Relaxed structures: amorphous Si34Ge30S36

A learned potential made each cell by melting and quenching, and DFT then relaxed it at 0 K.

A cell of the glass, with its volume free (30 Ge, 36 S and 34 Si atoms), relaxed in r2SCAN+rVV10:
100
Lattice="13.3182 0 0 0 13.3182 0 0 0 13.3182" pbc="T T T"
Si 6.555 6.252 0.128
Si 11.709 6.902 0.339
Si 6.175 9.915 0.34
Ge 7.883 8.189 0.763
S 6.162 0.957 1.296
Ge 8.763 3.654 1.311
Si 8.368 1.337 1.359
Si 2.988 2.698 1.388
S 2.145 4.645 1.557
Si 6.659 4.665 1.824
S 1.332 8.627 1.828
S 11.581 10.361 1.947
Si 5.256 2.752 2.132
S 11.545 6.964 2.467
Si 6.227 10.83 2.451
S 8.342 11.177 2.455
Ge 4.577 12.635 2.542
S 11.346 0.362 2.567
S 1.751 1.365 2.578
Si 12.739 8.723 2.736
S 4.563 7.467 3.07
S 8.074 7.841 3.228
Si 9.429 0.838 3.409
Ge 9.752 4.712 3.416
Si 11.709 11.813 3.503
Si 7.539 5.718 3.778
Ge 6.057 8.916 3.836
S 0.392 12.107 4.068
Si 8.68 12.173 4.32
S 13.28 3.634 4.415
Ge 5.186 2.249 4.479
Si 1.578 2.271 4.544
S 2.855 10.147 4.529
Ge 9.653 2.724 4.846
S 5.018 13.264 4.816
S 3.277 3.457 4.893
S 12.886 8.756 4.864
Ge 3.7 6.562 5.056
Si 0.899 10.393 5.202
S 10.474 11.405 5.218
Si 5.994 5.659 5.61
Ge 6.867 12.185 5.934
Ge 11.737 3.376 6.075
S 1.487 0.833 6.193
S 11.188 5.632 6.204
Ge 3.617 8.815 6.24
Ge 5.841 9.862 6.162
Ge 6.171 3.375 6.382
Ge 8.362 2.469 6.871
S 9.057 8.584 7.046
S 0.762 10.767 7.288
Ge 7.71 0.307 7.804
Si 2.389 2.002 7.772
S 1.383 3.875 7.842
Si 6.347 6.469 7.766
S 0.95 7.197 7.77
Si 7.062 8.651 7.782
Si 1.98 9.131 8.008
Si 4.624 2.587 8.092
Si 10.549 5.694 8.206
Si 12.727 3.247 8.412
S 4.267 6.501 8.479
Ge 9.024 3.84 8.78
Si 9.976 7.883 8.854
S 11.481 9.355 9.04
Si 5.848 0.868 9.188
Ge 11.662 12.536 9.218
S 4.976 12.257 9.497
S 1.989 0.927 9.63
Ge 6.993 4.967 9.582
S 12.231 5.116 9.579
Ge 8.985 12.476 9.6
Ge 4.486 4.448 9.663
Si 0.734 6.542 9.779
Si 12.043 1.637 10.069
Si 6.709 8.968 10.058
Ge 2.589 9.866 10.258
Ge 4.425 8.091 10.385
Ge 6.893 11.296 10.373
Ge 9.979 2.714 10.696
Si 8.682 7.858 10.808
Ge 2.229 4.73 10.853
S 6.508 1.729 11.076
Si 8.531 0.932 11.18
Si 1.716 2.378 11.247
Si 0.771 8.477 11.187
Ge 11.975 9.708 11.24
S 12.338 11.889 11.346
Ge 7.997 5.734 11.628
S 13.095 1.972 11.959
Si 9.705 4.272 12.513
Ge 10.129 8.484 12.641
S 6.663 11.665 12.587
S 3.226 1.844 12.742
Ge 4.445 7.05 12.652
S 11.719 4.914 12.936
S 9.311 0.249 13.103
Si 2.412 5.759 13.06
Ge 0.73 7.452 13.308
S 4.191 9.231 13.308

A cell of the glass, with its volume free (30 Ge, 36 S and 34 Si atoms), relaxed in r2SCAN+rVV10:
100
Lattice="13.23 0 0 0 13.23 0 0 0 13.23" pbc="T T T"
Si 10.339 7.399 0.131
S 3.865 10.617 0.086
S 0.76 4.524 0.151
Si 0.816 6.631 0.212
Si 6.019 10.645 0.199
Si 7.951 0.317 0.327
Ge 13.078 1.28 0.431
S 3.676 0.966 0.464
Si 9.713 3.627 0.854
Si 7.485 2.522 0.997
Ge 0.987 9.954 1.39
Si 3.454 12.29 1.423
S 6.438 5.694 1.892
Si 11.027 11.767 2.013
S 1.702 7.207 2.095
S 1.456 12.157 2.072
Si 7.13 7.708 2.19
Si 8.843 12.586 2.322
Ge 10.754 7.768 2.404
Si 6.087 10.687 2.502
S 6.23 2.364 2.658
Si 12.025 9.801 2.705
Ge 12.758 2.059 2.825
Ge 10.968 3.785 2.892
S 5.456 8.72 3.123
S 4.85 12.311 3.06
S 7.99 10.871 3.337
S 2.428 4.156 3.393
Si 11.625 0.139 3.61
Si 1.072 5.828 3.595
S 8.775 7.627 3.563
Ge 11.849 5.919 3.66
Ge 9.389 0.714 4.233
Si 1.367 2.572 4.407
Ge 9.155 3.128 4.409
Ge 6.736 3.895 4.396
S 2.75 0.923 4.606
Ge 11.94 9.075 5.004
S 2.611 10.676 4.998
S 1.874 6.805 5.423
Ge 1.034 9.125 5.661
Si 1.749 12.53 5.722
Ge 12.578 12.907 5.7
S 6.434 1.85 5.835
Si 11.395 5.699 6.042
Ge 8.437 13.085 6.446
Ge 10.345 3.57 6.513
Si 11.504 10.929 6.489
Si 0.961 3.152 6.684
S 9.371 10.818 6.701
Ge 12.168 1.943 6.826
Ge 0.415 5.522 6.88
S 4.769 8.612 7.025
S 10.175 7.175 7.092
Si 6.123 2.777 7.632
S 4.088 3.453 7.831
S 7.093 4.678 7.979
Ge 1.128 9.092 8.084
S 6.374 11.65 8.14
Ge 2.256 12.862 8.064
Si 2.39 2.04 8.258
Si 5.905 9.677 8.5
S 9.838 0.477 8.574
Si 9.038 3.974 8.579
Si 3.364 8.476 8.606
Ge 12.518 10.632 8.639
Ge 0.174 6.999 8.783
Si 11.09 7.289 9.039
Si 11.852 1.354 9.071
S 7.591 8.652 9.132
Ge 8.57 10.814 9.136
S 3.493 6.408 9.217
S 6.315 1.601 9.448
Si 0.177 12.786 9.451
S 10.997 9.303 9.842
Ge 8.631 1.911 9.913
S 4.315 9.721 10.097
Ge 3.717 12.116 10.108
Ge 10.168 5.304 10.226
Ge 4.872 3.679 10.271
Si 1.713 6.332 10.416
Ge 11.87 3.433 10.499
Ge 2.59 2.449 10.665
Ge 0.945 4.182 11.107
Si 1.476 12.148 11.29
S 10.661 12.276 11.509
Si 9.589 0.839 11.977
S 6.085 7.16 11.987
S 2.257 7.493 12.116
S 6.773 12.263 12.25
Si 1.923 0.906 12.43
S 0.106 10.807 12.427
Ge 11.191 2.451 12.637
S 6.396 3.53 12.563
Ge 9.302 5.443 12.598
S 12.339 7.636 12.557
S 9.198 9.108 12.61
Si 6.976 5.543 13.046
Si 7.191 8.587 13.196
Si 12.012 12.364 13.214

A cell of the glass, with its volume free (30 Ge, 36 S and 34 Si atoms), relaxed in r2SCAN+rVV10:
100
Lattice="13.1649 0 0 0 13.1649 0 0 0 13.1649" pbc="T T T"
S 1.389 0.832 0.089
Si 1.869 10.617 0.1
S 13.017 11.369 0.153
Si 2.725 3.985 0.308
Si 11.032 6.109 0.283
Si 1.772 8.244 0.377
S 6.056 9.191 0.404
Si 7.519 10.843 0.546
Ge 4.886 0.4 0.853
Ge 12.647 7.751 0.993
Si 4.461 5.384 1.068
Ge 11.576 9.905 1.106
Ge 12.409 3.254 1.507
Si 3.521 11.66 1.521
S 9.436 1.074 1.648
Ge 7.377 7.228 1.597
S 10.713 4.758 2.096
Ge 3.307 7.315 2.07
Si 5.297 10.247 2.157
Si 1.424 4.044 2.281
S 7.11 11.292 2.635
Si 5.619 4.057 2.766
S 9.11 8.237 2.83
Ge 5.16 1.669 3.01
S 7.8 4.158 2.984
Si 8.658 2.168 3.299
Ge 12.717 7.174 3.339
Ge 12.397 1.467 3.361
Si 1.682 6.15 3.361
Si 11.787 10.508 3.4
Si 4.451 8.786 3.708
Ge 2.62 12.006 3.717
Ge 0.111 12.261 3.794
Si 1.446 2.423 3.987
S 7.07 1.067 4.272
Ge 10.88 5.836 4.259
S 10.039 11.335 4.368
Si 3.327 1.063 4.534
S 12.92 9.087 4.468
S 10.396 2.162 4.575
Si 8.723 7.179 4.685
Ge 5.063 5.195 4.784
Ge 6.162 7.364 4.811
S 3.158 10.049 4.891
Ge 2.75 5.549 5.398
Ge 1.286 3.683 5.961
Ge 12.315 4.852 6.109
Si 13.098 12.059 6.217
Ge 5.66 3.598 6.436
Si 10.117 10.724 6.411
Si 4.12 1.802 6.691
Ge 7.427 1.823 6.774
S 13.01 6.951 6.81
S 12.222 0.724 6.892
Ge 9.059 8.602 6.87
Si 6.641 8.242 6.999
S 3.187 6.974 7.127
S 5.911 10.236 7.257
S 12.052 10.493 7.261
S 1.798 12.116 7.308
S 8.928 12.17 7.423
S 5.585 0.504 7.496
S 9.027 5.111 7.494
Ge 2.091 2.458 7.898
Si 10.98 4.482 8.065
Si 0.711 0.571 8.228
Si 1.387 6.597 8.236
Si 7.845 10.47 8.203
Ge 5.806 4.743 8.568
Ge 9.688 7.003 8.726
S 11.168 2.571 8.899
Si 6.433 7.044 9.113
Ge 1.767 4.416 9.345
S 6.962 3.075 9.625
S 11.555 5.91 9.553
S 1.184 8.075 9.808
S 4.766 8.114 9.915
S 3.989 4.608 10.059
S 0.011 0.135 10.197
Ge 7.6 10.359 10.615
S 6.554 12.51 10.586
S 3.403 1.33 10.746
Ge 8.235 6.62 10.703
Ge 10.375 3.098 10.92
Si 8.226 4.155 10.945
S 9.935 10.619 10.905
Si 4.103 6.519 11.115
Si 1.817 0.001 11.311
S 2.605 11.171 11.309
S 9.91 0.976 11.512
Si 1.875 7.014 11.564
Ge 1.146 4.723 11.739
Ge 12.023 4.165 12.382
S 5.629 6.03 12.54
Si 6.804 12.849 12.646
Si 8.41 1.393 12.943
Si 3.294 1.796 12.871
S 7.73 3.45 12.941
Si 9.03 7.355 12.882
Ge 9.554 9.763 12.917

A cell of the glass, with its volume free (30 Ge, 36 S and 34 Si atoms), relaxed in r2SCAN+rVV10:
100
Lattice="13.1209 0 0 0 13.1209 0 0 0 13.1209" pbc="T T T"
S 7.898 4.36 0.036
Si 0.483 7.747 0.224
Ge 3.284 0.018 0.33
Si 11.84 10.929 0.476
Si 1.456 2.461 0.585
S 0.566 4.396 0.731
S 3.616 6.054 0.791
Si 10.652 8.915 0.923
S 3.458 2.307 1.098
S 5.838 8.339 1.107
Si 6.563 0.141 1.216
Si 8.716 2.767 1.2
S 11.873 7.179 1.332
S 1.77 9.123 1.251
Ge 10.268 12.495 1.306
Ge 8.017 11.448 1.428
S 0.159 1.258 1.845
Si 0.496 10.743 1.919
S 4.825 12.184 1.952
Si 1.625 12.787 2.12
S 7.108 1.879 2.375
S 10.054 3.965 2.399
S 6.193 5.589 3.134
Ge 10.138 9.351 3.28
Ge 10.465 0.361 3.618
Si 8.157 10.636 3.673
S 2.715 5.627 3.873
Ge 12.404 10.256 3.916
Si 10.294 2.729 4.133
S 2.297 12.995 4.156
Ge 4.256 11.844 4.279
Si 4.672 4.996 4.507
Ge 3.985 9.32 4.574
S 4.278 2.947 4.736
Si 6.922 6.802 4.777
Ge 6.526 9.209 4.804
S 12.692 5.498 4.925
S 0.554 8.675 4.972
Ge 8.461 12.705 5
Ge 12.146 12.372 5.133
Si 10.069 7.921 5.184
S 8.896 6.113 5.344
Ge 8.338 2.272 5.504
Si 1.623 4.854 5.524
S 0.976 2.819 5.617
Si 11.988 3.457 5.666
Ge 5.984 12.995 5.673
Si 12.242 7.452 5.918
Ge 5.916 2.285 6.144
S 5.49 6.02 6.211
Ge 10.187 11.798 6.473
Ge 9.558 9.507 6.893
S 3.967 9.366 7.008
Si 7.202 9.608 7.147
S 2.175 6.047 7.209
Ge 0.519 12.834 7.203
S 2.825 12.889 7.474
Ge 6.631 11.931 7.818
Ge 8.752 2.726 7.87
Ge 11.174 3.23 7.961
S 0.019 10.713 7.991
Si 3.374 10.958 8.219
Si 12.309 7.356 8.261
Ge 5.371 2.11 8.648
S 3.276 3.123 8.745
Ge 10.43 12.735 8.667
Ge 12.321 1.172 8.793
Ge 8.206 0.49 8.941
Si 3.375 5.212 8.88
Si 10.626 8.816 8.884
Ge 6.911 4.042 8.988
Ge 6.901 8.13 9.039
Si 11.62 5.291 9.159
Si 5.628 6.09 9.296
Si 1.547 10.173 9.398
S 5.004 11.6 9.632
Si 0.854 7.946 9.826
Si 10.985 10.854 9.974
S 0.169 4.477 10.224
Si 9.097 7.632 10.176
S 9.889 5.617 10.456
Si 1.789 5.893 10.496
Ge 5.804 9.649 10.72
Si 12.675 0.957 11.175
Ge 7.741 3.391 11.168
S 1.52 11.347 11.178
Ge 8.071 0.971 11.34
S 9.2 10.822 11.253
S 3.802 8.73 11.397
S 5.926 6.015 11.46
S 12.654 8.368 11.507
Si 12.545 11.696 11.507
S 1.515 1.673 11.691
S 11.285 2.367 12.039
Si 9.098 8.854 12.204
S 6.037 0.553 12.297
Si 4.769 7.337 12.687
Si 1.781 5.857 12.863
Si 9.785 1.16 12.973
Ge 7.044 9.756 12.966

A cell of the glass, with its volume free (30 Ge, 36 S and 34 Si atoms), relaxed in r2SCAN+rVV10:
100
Lattice="13.2089 0 0 0 13.2089 0 0 0 13.2089" pbc="T T T"
Ge 3.044 4.585 0.025
Si 12.907 1.115 0.088
S 11.34 11.021 0.106
Ge 4.815 2.786 0.435
Si 9.363 1.888 0.528
Si 7.627 8.497 0.603
Si 5.307 8.555 0.594
Si 13.147 12.028 0.662
Si 10.574 5.821 0.812
Si 12.738 6.659 0.848
Si 8.151 10.852 0.787
S 4.012 6.844 1.044
Si 1.026 4.891 1.319
Ge 10.605 3.586 1.676
S 4.561 10.188 1.742
Ge 12.961 2.83 1.825
S 2.504 1.276 1.914
Si 10.21 10.891 1.91
S 7.016 12.36 1.859
Ge 9.1 7.257 2.089
Ge 1.218 9.335 2.207
Si 8.666 0.476 2.258
Ge 4.735 1.437 2.516
S 0.555 11.488 2.622
Ge 12.587 7.907 2.907
Si 10.46 8.941 3.201
Si 3.34 9.283 3.247
S 10.287 12.632 3.177
Ge 3.776 6.888 3.403
Si 1.787 5.432 3.474
Ge 0.956 1.565 3.648
S 7.805 1.948 3.587
Si 9.262 3.549 3.614
Ge 8.249 5.743 3.855
Ge 4.667 3.348 4.167
Ge 5.782 5.669 4.355
S 6.466 9.471 4.365
Si 2.278 3.458 4.508
Si 13.155 6.294 4.607
S 3.209 10.855 4.664
S 6.007 12.783 5.112
S 10.646 2.969 5.162
Si 5.194 10.838 5.404
Ge 12.679 12.593 5.529
Si 11.473 4.904 5.575
Ge 10.289 8.806 5.62
Ge 9.627 6.405 5.771
Si 6.796 8.838 6.414
Ge 12.329 10.081 6.497
Ge 4.895 3.036 6.574
S 6.083 6.752 6.571
Si 0.772 7.037 6.71
S 1.187 9.101 6.712
S 1.517 13.057 6.701
Ge 2.547 3.917 6.83
Ge 5.73 0.729 6.996
S 2.738 6.2 7.049
S 7.942 1.638 7.418
S 5.255 10.057 7.373
Si 8.863 9.23 7.486
S 8.811 11.508 7.509
S 11.499 0.402 7.555
Ge 6.913 3.839 7.718
Si 12.138 4.635 7.81
Ge 8.126 6.147 7.814
Si 0.397 0.824 8.182
Ge 0.765 3.196 8.323
S 12.655 6.64 8.377
S 10.362 3.856 8.744
Si 10.581 11.887 8.674
S 11.905 10.282 8.794
Ge 5.762 12.994 9.314
Si 7.917 0.86 9.483
S 4.443 1.655 9.809
Ge 5.72 3.828 9.979
S 0.807 13.127 10.037
S 6.007 7.738 10.478
S 7.681 2.703 10.618
Si 1.089 3.674 10.64
S 9.363 6.793 10.64
S 8.836 9.844 10.608
Si 9.655 12.937 10.592
Ge 10.737 3.577 10.993
S 2.738 4.989 11.007
Si 5.696 11.492 11.237
S 12.623 4.717 11.445
S 2.825 8.629 11.353
Si 7.91 8.136 11.46
Ge 1.325 1.486 11.604
Si 4.881 9.208 11.59
Si 8.085 11.491 11.734
Ge 3.757 1.311 11.991
Ge 10.846 1.285 11.978
Si 9.421 5.289 12.131
S 13.019 7.961 12.352
S 1.299 11.278 12.421
S 4.505 12.516 12.674
Ge 7.245 2.784 12.943
S 7.442 5.049 12.921
Si 1.439 9.23 12.954

A cell of the glass, with its volume free (30 Ge, 36 S and 34 Si atoms), relaxed in r2SCAN+rVV10:
100
Lattice="13.2401 0 0 0 13.2401 0 0 0 13.2401" pbc="T T T"
S 12.891 1.304 0.077
Ge 12.615 6.374 0.173
Si 10.144 10.205 0.392
S 12.201 10.657 0.368
Ge 2.994 8.693 0.544
S 3.832 12.717 0.536
S 6.377 9.696 0.968
Ge 5.533 3.317 1.207
Ge 6.418 5.671 1.228
Si 8.859 5.538 1.284
Ge 9.743 3.253 1.382
Si 7.889 11.045 1.691
S 1.756 3.721 1.817
Ge 7.558 2.006 1.997
Si 0.131 2.149 1.95
S 1.676 10.056 2.029
Ge 13.175 5.393 2.364
Ge 4.806 8.765 2.381
S 9.62 10.04 2.459
Si 4.365 12.513 2.623
Ge 6.796 12.877 2.773
S 1.01 0.459 2.864
Si 3.718 3.275 2.888
Ge 11.619 3.458 3.041
S 9.534 6.375 3.137
Si 5.819 6.753 3.302
S 1.089 7.066 3.292
Si 3.322 10.434 3.285
Si 3.772 1.15 3.986
S 7.307 3.039 4.139
Ge 4.211 5.213 4.301
S 10.946 0.769 4.362
Si 7.936 6.826 4.499
Si 12.965 0.244 4.602
S 0.038 11.382 4.809
Si 2.151 6.252 4.976
S 7.26 12.984 4.951
Ge 5.878 1.521 5.201
Ge 11.298 2.919 5.446
S 8.511 8.703 5.416
S 11.46 6.944 5.588
Si 3.102 9.97 5.585
Si 8.887 3.125 5.815
S 5.166 10.463 5.797
Ge 2.589 0.546 6.082
S 0.958 4.854 6.068
S 0.504 1.438 6.164
Ge 7.774 5.213 6.267
Si 1.595 11.597 6.251
Si 5.368 4.867 6.383
Si 2.698 7.883 6.564
Si 10.208 8.286 6.709
Si 12.881 6.274 7.047
S 11.191 10.161 7.018
Ge 5.203 2.672 7.298
Ge 4.465 6.683 7.701
S 9.237 12.987 7.705
Si 8.784 1.802 7.886
Si 5.435 10.735 7.875
Si 0.92 7.901 8.119
S 0.758 11.659 8.232
S 5.805 12.796 8.185
Ge 3.625 1.067 8.327
S 7.23 9.743 8.305
S 11.713 5.186 8.394
Ge 8.019 6.311 8.415
Si 12.86 9.857 8.36
S 9.751 7.732 8.682
Si 6.268 7.858 8.82
Si 6.865 2.571 8.986
S 3.85 10.17 9.142
S 10.292 2.615 9.216
S 0.581 2.83 9.333
Ge 2.786 3.139 9.58
Si 3.545 5.505 9.595
Si 13.175 4.765 9.893
Ge 9.187 12.13 9.882
Ge 7.532 4.605 10.072
Ge 1.508 6.68 10.171
S 11.936 9.907 10.304
Ge 6.642 12.498 10.344
Ge 9.785 1.231 10.952
Si 6.231 1.527 10.994
Ge 5.121 10.655 11.047
Ge 5.347 5.046 11.12
S 10.085 5.61 11.223
Ge 6.143 8.4 11.163
S 1.611 11.39 11.581
S 2.735 2.643 11.826
Si 11.916 4.624 11.861
Si 0.109 9.904 11.909
S 7.961 2.135 12.128
Si 4.797 2.95 12.165
Si 1.078 7.783 12.355
S 9.431 8.645 12.366
Ge 11.103 2.504 12.658
Ge 5.183 6.859 12.692
Si 3.383 10.853 12.71
Si 10.215 6.761 13.027
S 8.801 11.812 13.13
